Relaxed point defects in CuAgP2S2 (P21/m)

Each is one defect in a periodic cell, named by the atoms that it adds and removes. Nearby atoms may have rearranged, and its site needn't be the most stable one. Unless it was free, the lattice is the bulk crystal's, which may come from another functional.

S in place of one Ag atom (Ag11Cu12P24S25, charge -3), loosely relaxed in r2SCAN:
72
Lattice="-0.0944 0 -11.1119 -11.527 0 -0.1559 -0.0472 10.6695 -5.5559" pbc="T T T"
S -7.833 8.006 -15.294
P -11.516 8.002 -14.771
Ag -4.107 8.22 -14.506
Ag -7.525 9.935 -13.515
Ag -7.625 6.248 -13.402
P -0.228 6.239 -13.135
P -0.172 9.828 -13.125
S -3.887 6.28 -12.656
S -3.914 2.722 -12.57
S -3.828 9.743 -12.456
S -9.944 2.709 -12.287
S -9.92 6.249 -12.256
S -9.845 9.809 -12.282
P -5.809 6.407 -11.852
P -5.781 9.899 -11.862
P -5.881 2.832 -11.798
Cu -1.848 6.218 -11.615
Cu -1.857 2.589 -11.534
Cu -1.742 9.823 -11.546
P -6.053 0.768 -10.895
Cu -9.953 0.898 -10.873
Cu -9.889 8.045 -10.776
Cu -9.808 4.463 -10.746
P -5.796 4.626 -10.532
P -5.862 8.161 -10.482
S -1.742 4.435 -10.098
S -1.771 7.985 -10.109
S -7.927 0.851 -9.959
S -1.816 0.897 -9.942
S -7.825 7.927 -9.798
S -7.745 4.425 -9.744
S -4.781 0.634 -9.42
P -11.46 0.894 -9.255
P -11.436 4.439 -9.222
P -11.483 8.003 -9.218
Ag -4.031 4.362 -8.934
Ag -4.052 7.997 -8.941
Ag -7.449 2.476 -8.008
Ag -7.592 6.15 -7.88
Ag -7.687 9.631 -7.933
P -0.129 2.677 -7.568
P -0.173 6.243 -7.58
P -0.232 9.811 -7.572
S -3.83 6.187 -7.08
S -3.869 9.708 -7.063
S -3.793 2.634 -7.03
S -9.791 2.658 -6.743
S -9.868 6.223 -6.698
S -9.923 9.761 -6.715
P -5.859 9.458 -6.403
P -5.723 2.618 -6.34
P -5.774 6.056 -6.334
Cu -1.752 2.704 -6.029
Cu -1.784 6.252 -6.045
Cu -1.814 9.886 -5.975
Cu -9.808 0.895 -5.182
Cu -9.841 4.396 -5.219
Cu -9.805 7.969 -5.182
P -5.8 7.816 -4.955
P -5.808 4.353 -4.908
P -5.802 0.952 -4.849
S -1.75 0.913 -4.506
S -1.743 4.473 -4.539
S -1.724 8.023 -4.538
S -7.777 4.505 -4.221
S -7.763 0.916 -4.115
P -11.439 0.893 -3.653
P -11.439 4.432 -3.668
Ag -4.015 4.452 -3.341
Ag -4.047 0.924 -3.245
Ag -7.537 2.803 -2.311
P -0.172 2.686 -2.007

S in place of one Ag atom (Ag11Cu12P24S25, charge -2, atomic moments summing to 0.4 μB), loosely relaxed in r2SCAN:
72
Lattice="-0.0944 0 -11.1119 -11.527 0 -0.1559 -0.0472 10.6695 -5.5559" pbc="T T T"
S -7.849 8.034 -15.298
P -11.524 8.002 -14.773
Ag -4.107 8.193 -14.507
Ag -7.551 9.897 -13.474
Ag -7.638 6.252 -13.412
P -0.226 6.24 -13.133
P -0.167 9.825 -13.129
S -3.884 6.251 -12.659
S -3.818 9.724 -12.47
S -9.942 2.707 -12.282
S -9.919 6.25 -12.257
S -9.85 9.802 -12.272
P -5.867 2.768 -11.892
P -5.811 6.33 -11.875
P -5.766 9.848 -11.868
Cu -1.845 6.219 -11.613
Cu -1.738 9.809 -11.555
Cu -1.839 2.602 -11.535
Cu -9.938 0.892 -10.874
P -6.053 0.802 -10.764
Cu -9.845 4.461 -10.752
Cu -9.888 8.035 -10.769
P -5.836 4.525 -10.515
P -5.867 8.094 -10.474
S -1.761 4.441 -10.096
S -1.772 7.988 -10.107
S -1.792 0.901 -9.96
S -7.933 0.878 -9.9
S -7.829 7.92 -9.778
S -7.782 4.404 -9.748
S -4.739 0.683 -9.362
P -11.446 0.895 -9.251
P -11.457 4.444 -9.221
P -11.484 8.002 -9.218
Ag -4.043 4.348 -8.937
Ag -4.045 7.999 -8.946
Ag -7.505 2.514 -7.935
Ag -7.598 6.143 -7.876
Ag -7.687 9.664 -7.942
P -0.13 2.681 -7.57
P -0.175 6.248 -7.575
P -0.221 9.808 -7.569
S -3.824 6.198 -7.092
S -3.854 9.739 -7.071
S -3.782 2.65 -7.017
S -9.807 2.669 -6.718
S -9.867 6.226 -6.702
S -9.911 9.761 -6.715
P -5.843 9.567 -6.434
P -5.713 2.629 -6.34
P -5.767 6.11 -6.346
Cu -1.739 2.706 -6.026
Cu -1.784 6.261 -6.043
Cu -1.797 9.885 -5.978
Cu -9.816 0.89 -5.188
Cu -9.842 4.42 -5.209
Cu -9.82 7.975 -5.187
P -5.818 7.901 -4.952
P -5.799 0.931 -4.864
P -5.813 4.389 -4.908
S -1.73 0.906 -4.528
S -1.738 4.475 -4.543
S -1.732 8.025 -4.537
S -7.777 4.518 -4.215
S -7.761 0.91 -4.143
P -11.433 0.888 -3.654
P -11.44 4.438 -3.665
Ag -3.999 4.453 -3.364
Ag -3.996 0.913 -3.313
Ag -7.575 2.773 -2.341
P -0.165 2.686 -2.011
S -3.801 2.691 -1.484

S in place of one Cu atom (Ag12Cu11P24S25, charge +1), loosely relaxed in r2SCAN:
72
Lattice="-0.0944 0 -11.1119 -11.527 0 -0.1559 -0.0472 10.6695 -5.5559" pbc="T T T"
S -7.884 8.031 -15.3
P -11.543 8.025 -14.764
Ag -4.083 7.981 -14.494
Ag -7.682 6.222 -13.422
Ag -7.738 9.712 -13.392
P -0.256 6.255 -13.15
P -0.299 9.789 -13.065
S -3.886 6.19 -12.634
S -3.903 9.757 -12.645
S -9.872 2.965 -12.54
S -9.945 6.241 -12.271
S -9.966 9.776 -12.225
P -5.767 2.674 -11.863
P -5.832 6.214 -11.917
P -5.849 9.773 -11.934
S -9.292 0.941 -11.636
Cu -1.845 6.213 -11.61
Cu -1.803 2.643 -11.546
Cu -1.905 9.747 -11.534
Cu -9.896 4.46 -10.767
Cu -9.895 7.989 -10.765
P -5.896 8.008 -10.479
P -5.814 0.898 -10.415
P -5.875 4.477 -10.434
S -1.686 0.872 -10.066
S -1.786 4.437 -10.1
S -1.832 7.951 -10.087
S -7.841 7.974 -9.756
S -7.767 0.903 -9.711
S -7.838 4.439 -9.745
P -11.518 7.961 -9.254
P -11.491 4.402 -9.211
P -11.423 0.87 -9.088
Ag -3.944 0.893 -8.94
Ag -4.028 4.474 -8.938
Ag -4.086 8.042 -8.933
Ag -7.384 9.731 -7.979
Ag -7.634 6.197 -7.864
Ag -7.687 2.724 -7.836
P -0.205 6.217 -7.58
P -0.254 9.762 -7.623
P -0.241 2.673 -7.523
S -3.853 2.663 -7.09
S -3.835 6.235 -7.081
S -3.794 9.784 -7.052
S -9.831 9.53 -6.977
S -9.917 2.678 -6.67
S -9.893 6.233 -6.706
P -5.799 2.661 -6.376
P -5.781 6.222 -6.366
P -5.725 9.765 -6.311
Cu -1.846 2.705 -5.997
Cu -1.795 6.231 -6.041
Cu -1.753 9.793 -6
Cu -9.845 0.88 -5.209
Cu -9.857 4.451 -5.212
Cu -9.846 8.017 -5.211
P -5.846 0.893 -4.933
P -5.85 4.456 -4.923
P -5.83 7.989 -4.883
S -1.776 0.884 -4.545
S -1.798 4.47 -4.531
S -1.744 7.993 -4.538
S -7.79 0.893 -4.194
S -7.797 4.489 -4.205
P -11.459 0.875 -3.702
P -11.477 4.456 -3.703
Ag -4.035 0.901 -3.386
Ag -4.045 4.438 -3.375
Ag -7.317 2.688 -2.438
P -0.207 2.71 -2.059
S -3.744 2.64 -1.494

S in place of one Cu atom (Ag12Cu11P24S25, charge -1), loosely relaxed in r2SCAN:
72
Lattice="-0.0944 0 -11.1119 -11.527 0 -0.1559 -0.0472 10.6695 -5.5559" pbc="T T T"
S -7.873 8.014 -15.329
P -11.533 8.014 -14.797
Ag -4.094 7.975 -14.526
Ag -7.674 9.907 -13.519
Ag -7.723 6.224 -13.436
P -0.234 6.237 -13.155
P -0.305 9.722 -13.066
S -9.808 2.855 -12.556
S -3.904 6.199 -12.636
S -3.898 9.702 -12.598
S -9.939 9.791 -12.31
S -9.956 6.268 -12.242
P -5.654 2.605 -11.954
P -5.86 6.18 -11.934
P -5.867 9.749 -11.936
Cu -1.73 2.636 -11.624
Cu -1.837 6.199 -11.624
Cu -1.87 9.713 -11.513
Cu -9.897 4.366 -10.794
Cu -9.887 8.042 -10.772
P -5.566 0.855 -10.523
P -5.876 4.418 -10.485
P -5.932 7.98 -10.484
S -1.872 0.859 -10.107
S -1.786 4.405 -10.122
S -1.818 7.921 -10.083
S -7.499 0.858 -9.932
S -10.129 1.206 -9.946
S -7.831 4.405 -9.772
S -7.857 8.01 -9.723
P -11.494 4.427 -9.22
P -11.494 8.009 -9.249
Ag -4.039 4.461 -8.965
Ag -4.09 7.925 -8.999
Ag -3.956 0.862 -8.794
P -0.231 0.946 -8.844
Ag -7.663 2.479 -7.954
Ag -7.66 6.172 -7.897
Ag -7.544 9.792 -7.845
P -0.182 6.266 -7.606
P -0.118 9.795 -7.624
P -0.319 2.791 -7.445
S -3.715 9.71 -7.202
S -3.85 6.2 -7.082
S -3.873 2.678 -7.047
S -9.832 9.765 -6.831
S -9.944 2.695 -6.705
S -9.892 6.231 -6.701
P -5.843 2.641 -6.381
P -5.81 6.214 -6.387
P -5.635 9.775 -6.413
Cu -1.783 6.293 -6.077
Cu -1.723 9.789 -6.092
Cu -1.886 2.767 -5.9
Cu -9.846 0.879 -5.259
Cu -9.848 8.061 -5.252
Cu -9.855 4.444 -5.206
P -5.865 0.877 -4.934
P -5.898 4.447 -4.937
P -5.83 7.997 -4.94
S -1.74 0.882 -4.575
S -1.742 8.042 -4.559
S -1.804 4.569 -4.519
S -7.805 0.863 -4.211
S -7.817 4.431 -4.17
P -11.423 0.87 -3.706
P -11.474 4.441 -3.699
Ag -4.008 0.892 -3.441
Ag -4.076 4.502 -3.431
Ag -7.392 2.551 -2.346
P -0.058 2.691 -2.078
S -3.639 2.694 -1.626

S in place of one P atom (Ag12Cu12P23S25, charge +1), relaxed in r2SCAN:
72
Lattice="-0.0944 0 -11.1119 -11.527 0 -0.1559 -0.0472 10.6695 -5.5559" pbc="T T T"
S -7.888 8.006 -15.292
P -11.527 7.945 -14.774
Ag -4.111 7.994 -14.495
Ag -7.661 6.206 -13.428
Ag -7.652 9.76 -13.435
P -0.229 6.195 -13.125
P -0.246 9.687 -13.114
S -3.88 9.78 -12.651
S -3.867 6.206 -12.627
S -9.929 2.682 -12.266
S -9.917 6.206 -12.272
S -9.948 9.794 -12.299
P -5.837 2.662 -11.912
P -5.821 6.213 -11.917
P -5.821 9.775 -11.916
Cu -1.832 2.698 -11.599
Cu -1.825 6.169 -11.58
Cu -1.842 9.775 -11.574
Cu -9.871 0.869 -10.846
Cu -9.885 4.442 -10.753
Cu -9.864 7.968 -10.806
P -5.905 0.898 -10.456
P -5.881 4.452 -10.461
P -5.88 8.008 -10.47
S -1.787 0.844 -10.214
S -1.78 4.415 -10.055
S -1.778 7.982 -10.131
S -7.83 8.024 -9.753
S -7.852 0.905 -9.719
S -7.831 4.458 -9.742
S -11.512 0.784 -9.323
P -11.471 8.004 -9.26
P -11.464 4.476 -9.189
Ag -4.016 0.901 -8.984
Ag -4.033 7.995 -8.963
Ag -4.052 4.465 -8.944
Ag -7.622 2.687 -7.868
Ag -7.591 6.225 -7.891
Ag -7.64 9.781 -7.875
P -0.178 6.293 -7.585
P -0.193 9.784 -7.609
P -0.19 2.854 -7.473
S -3.84 2.65 -7.09
S -3.817 6.218 -7.078
S -3.861 9.762 -7.093
S -9.897 2.729 -6.674
S -9.854 6.259 -6.744
S -9.897 9.76 -6.718
P -5.78 2.658 -6.357
P -5.768 6.22 -6.362
P -5.803 9.769 -6.354
Cu -1.813 9.735 -6.085
Cu -1.812 2.715 -5.99
Cu -1.778 6.291 -6.036
Cu -9.845 0.882 -5.249
Cu -9.791 4.533 -5.211
Cu -9.84 7.971 -5.21
P -5.834 0.894 -4.905
P -5.816 4.456 -4.911
P -5.845 8.008 -4.904
S -1.739 0.894 -4.554
S -1.726 4.48 -4.552
S -1.75 8.015 -4.515
S -7.791 0.898 -4.206
S -7.76 4.45 -4.178
P -11.43 0.876 -3.677
P -11.415 4.425 -3.683
Ag -3.998 0.903 -3.392
Ag -3.986 4.455 -3.385
Ag -7.578 2.637 -2.317
P -0.137 2.68 -2.04
S -3.787 2.65 -1.51

S in place of one P atom (Ag12Cu12P23S25, charge -1), loosely relaxed in r2SCAN:
72
Lattice="-0.0944 0 -11.1119 -11.527 0 -0.1559 -0.0472 10.6695 -5.5559" pbc="T T T"
S -7.873 8.025 -15.292
P -11.519 7.931 -14.672
Ag -4.078 8.05 -14.506
Ag -7.693 6.222 -13.422
Ag -7.75 9.745 -13.376
P -0.265 6.138 -13.203
P -0.316 9.486 -13.075
S -3.886 6.233 -12.621
S -3.878 9.763 -12.598
S -9.911 2.807 -12.399
S -9.958 6.262 -12.305
S -9.973 9.685 -12.236
P -5.817 2.66 -11.918
P -5.841 6.223 -11.915
P -5.848 9.77 -11.928
Cu -1.845 2.714 -11.692
Cu -1.825 6.204 -11.611
Cu -1.882 9.543 -11.514
Cu -9.699 1.047 -10.983
Cu -9.894 4.526 -10.786
Cu -9.893 7.969 -10.712
P -5.887 4.455 -10.467
P -5.904 8.016 -10.452
P -5.872 0.895 -10.445
S -1.729 0.999 -10.18
S -1.774 4.433 -10.094
S -1.823 7.871 -9.951
S -7.841 4.446 -9.754
S -7.815 0.902 -9.718
S -7.836 8.002 -9.693
S -11.386 1.386 -9.438
P -11.469 4.573 -9.212
P -11.479 7.987 -9.174
Ag -3.961 0.861 -8.976
Ag -4.037 4.471 -8.956
Ag -4.112 8.052 -8.892
Ag -7.625 2.681 -7.851
Ag -7.632 6.176 -7.852
Ag -7.663 9.815 -7.832
P -0.196 2.811 -7.666
P -0.195 9.8 -7.57
P -0.187 6.299 -7.541
S -3.838 2.646 -7.099
S -3.829 6.215 -7.064
S -3.809 9.802 -7.03
S -9.914 2.62 -6.771
S -9.871 6.21 -6.67
S -9.911 9.789 -6.632
P -5.772 2.653 -6.353
P -5.779 6.211 -6.351
P -5.774 9.784 -6.349
Cu -1.769 2.627 -6.082
Cu -1.783 6.264 -6.005
Cu -1.745 9.808 -5.958
Cu -9.863 0.809 -5.279
Cu -9.832 4.379 -5.241
Cu -9.851 7.96 -5.147
P -5.845 0.876 -4.909
P -5.83 4.459 -4.902
P -5.832 8.015 -4.896
S -1.711 0.799 -4.611
S -1.736 4.41 -4.605
S -1.722 8.016 -4.504
S -7.805 0.893 -4.211
S -7.783 4.454 -4.197
P -11.423 0.83 -3.69
P -11.433 4.346 -3.699
Ag -3.955 0.854 -3.433
Ag -3.961 4.518 -3.42
Ag -7.529 2.629 -2.348
P -0.149 2.657 -2.109
S -3.8 2.678 -1.581

S in place of one P atom (Ag12Cu12P23S25, charge -3), loosely relaxed in r2SCAN:
72
Lattice="-0.0944 0 -11.1119 -11.527 0 -0.1559 -0.0472 10.6695 -5.5559" pbc="T T T"
S -7.865 8.029 -15.291
P -11.455 7.876 -14.709
Ag -4.033 8.098 -14.532
Ag -7.688 6.242 -13.411
Ag -7.657 9.856 -13.42
P -11.479 9.703 -13.326
P -0.239 6.164 -13.096
S -3.882 6.281 -12.62
S -3.8 9.828 -12.621
S -10.022 2.652 -12.197
S -9.924 6.163 -12.217
S -9.768 9.62 -12.059
P -5.869 2.658 -11.901
P -5.832 6.223 -11.902
P -5.764 9.793 -11.937
Cu -1.644 9.846 -11.693
Cu -1.913 2.68 -11.604
Cu -1.831 6.214 -11.559
Cu -9.711 0.687 -11.094
Cu -9.938 4.431 -10.663
Cu -9.819 7.872 -10.646
P -5.902 4.445 -10.458
P -5.842 7.99 -10.472
P -5.85 0.912 -10.448
S -1.983 0.925 -10.296
S -1.752 8.059 -10.166
S -1.807 4.472 -10.063
S -7.824 0.878 -9.819
S -7.846 4.421 -9.716
S -7.751 7.992 -9.67
P -11.482 8.061 -9.211
S -10.829 0.39 -9.101
P -11.531 4.49 -9.1
Ag -4.009 0.95 -8.987
Ag -3.98 7.933 -8.985
Ag -4.057 4.449 -8.946
Ag -7.602 9.862 -7.87
Ag -7.755 2.554 -7.828
Ag -7.654 6.165 -7.839
P -0.237 9.809 -7.661
P -0.311 2.872 -7.586
P -0.254 6.321 -7.622
S -3.871 9.724 -7.159
S -3.857 2.681 -7.05
S -3.839 6.2 -7.026
S -9.899 9.589 -6.859
S -9.984 2.698 -6.665
S -9.931 6.167 -6.748
P -5.822 2.651 -6.378
P -5.805 6.225 -6.339
P -5.777 9.798 -6.346
Cu -1.814 9.91 -6.134
Cu -1.839 2.884 -5.98
Cu -1.774 6.304 -5.991
Cu -9.853 0.877 -5.262
Cu -9.875 4.424 -5.173
Cu -9.827 7.874 -5.207
P -5.808 0.915 -4.915
P -5.885 4.457 -4.914
P -5.82 8.021 -4.906
S -1.687 0.95 -4.613
S -1.647 8.079 -4.493
S -1.78 4.557 -4.421
S -7.768 0.917 -4.206
S -7.82 4.46 -4.153
P -11.419 0.938 -3.658
P -11.437 4.433 -3.611
Ag -3.928 0.929 -3.417
Ag -4.088 4.538 -3.379
Ag -7.674 2.616 -2.255
P -0.228 2.703 -2.016
S -3.867 2.742 -1.581

S in place of one P atom (Ag12Cu12P23S25, charge -2, atomic moments summing to 0.7 μB), loosely relaxed in r2SCAN:
72
Lattice="-0.0944 0 -11.1119 -11.527 0 -0.1559 -0.0472 10.6695 -5.5559" pbc="T T T"
S -7.864 8.024 -15.291
P -11.46 7.886 -14.733
Ag -4.04 8.066 -14.529
Ag -7.673 6.232 -13.419
Ag -7.649 9.827 -13.419
P -11.563 9.687 -13.311
P -0.226 6.165 -13.108
S -3.871 6.262 -12.625
S -3.824 9.81 -12.635
S -10.005 2.634 -12.186
S -9.913 6.17 -12.232
S -9.805 9.651 -12.124
P -5.865 2.666 -11.903
P -5.822 6.224 -11.912
P -5.775 9.788 -11.929
Cu -1.715 9.802 -11.669
Cu -1.888 2.705 -11.586
Cu -1.824 6.21 -11.575
Cu -9.807 0.705 -10.952
Cu -9.906 4.433 -10.685
Cu -9.828 7.898 -10.684
P -5.89 4.454 -10.458
P -5.842 8.001 -10.472
P -5.879 0.911 -10.441
S -1.994 0.919 -10.304
S -1.788 4.478 -10.053
S -1.749 8.035 -10.145
S -7.847 0.891 -9.785
S -7.831 4.436 -9.714
S -7.764 8 -9.699
P -11.467 8.057 -9.216
S -11.059 0.488 -9.074
P -11.497 4.509 -9.119
Ag -4.017 0.937 -8.985
Ag -3.986 7.923 -8.982
Ag -4.048 4.459 -8.945
Ag -7.623 6.195 -7.853
Ag -7.617 9.828 -7.875
Ag -7.715 2.584 -7.83
P -0.273 2.889 -7.563
P -0.226 6.323 -7.613
P -0.227 9.809 -7.64
S -3.886 9.729 -7.16
S -3.843 2.669 -7.058
S -3.824 6.201 -7.035
S -9.9 6.187 -6.754
S -9.9 9.644 -6.809
S -9.955 2.703 -6.676
P -5.803 2.658 -6.374
P -5.792 9.787 -6.35
P -5.787 6.225 -6.342
Cu -1.836 9.886 -6.133
Cu -1.821 2.813 -5.975
Cu -1.765 6.306 -6.003
Cu -9.851 0.875 -5.257
Cu -9.846 4.445 -5.191
Cu -9.821 7.892 -5.216
P -5.814 0.915 -4.909
P -5.855 4.455 -4.911
P -5.819 8.017 -4.905
S -1.709 0.916 -4.6
S -1.749 4.534 -4.46
S -1.661 8.078 -4.509
S -7.773 0.911 -4.202
S -7.795 4.456 -4.163
P -11.43 0.92 -3.669
P -11.416 4.43 -3.629
Ag -3.949 0.932 -3.406
Ag -4.039 4.524 -3.391
Ag -7.665 2.625 -2.263
P -0.198 2.696 -2.014
S -3.851 2.726 -1.563
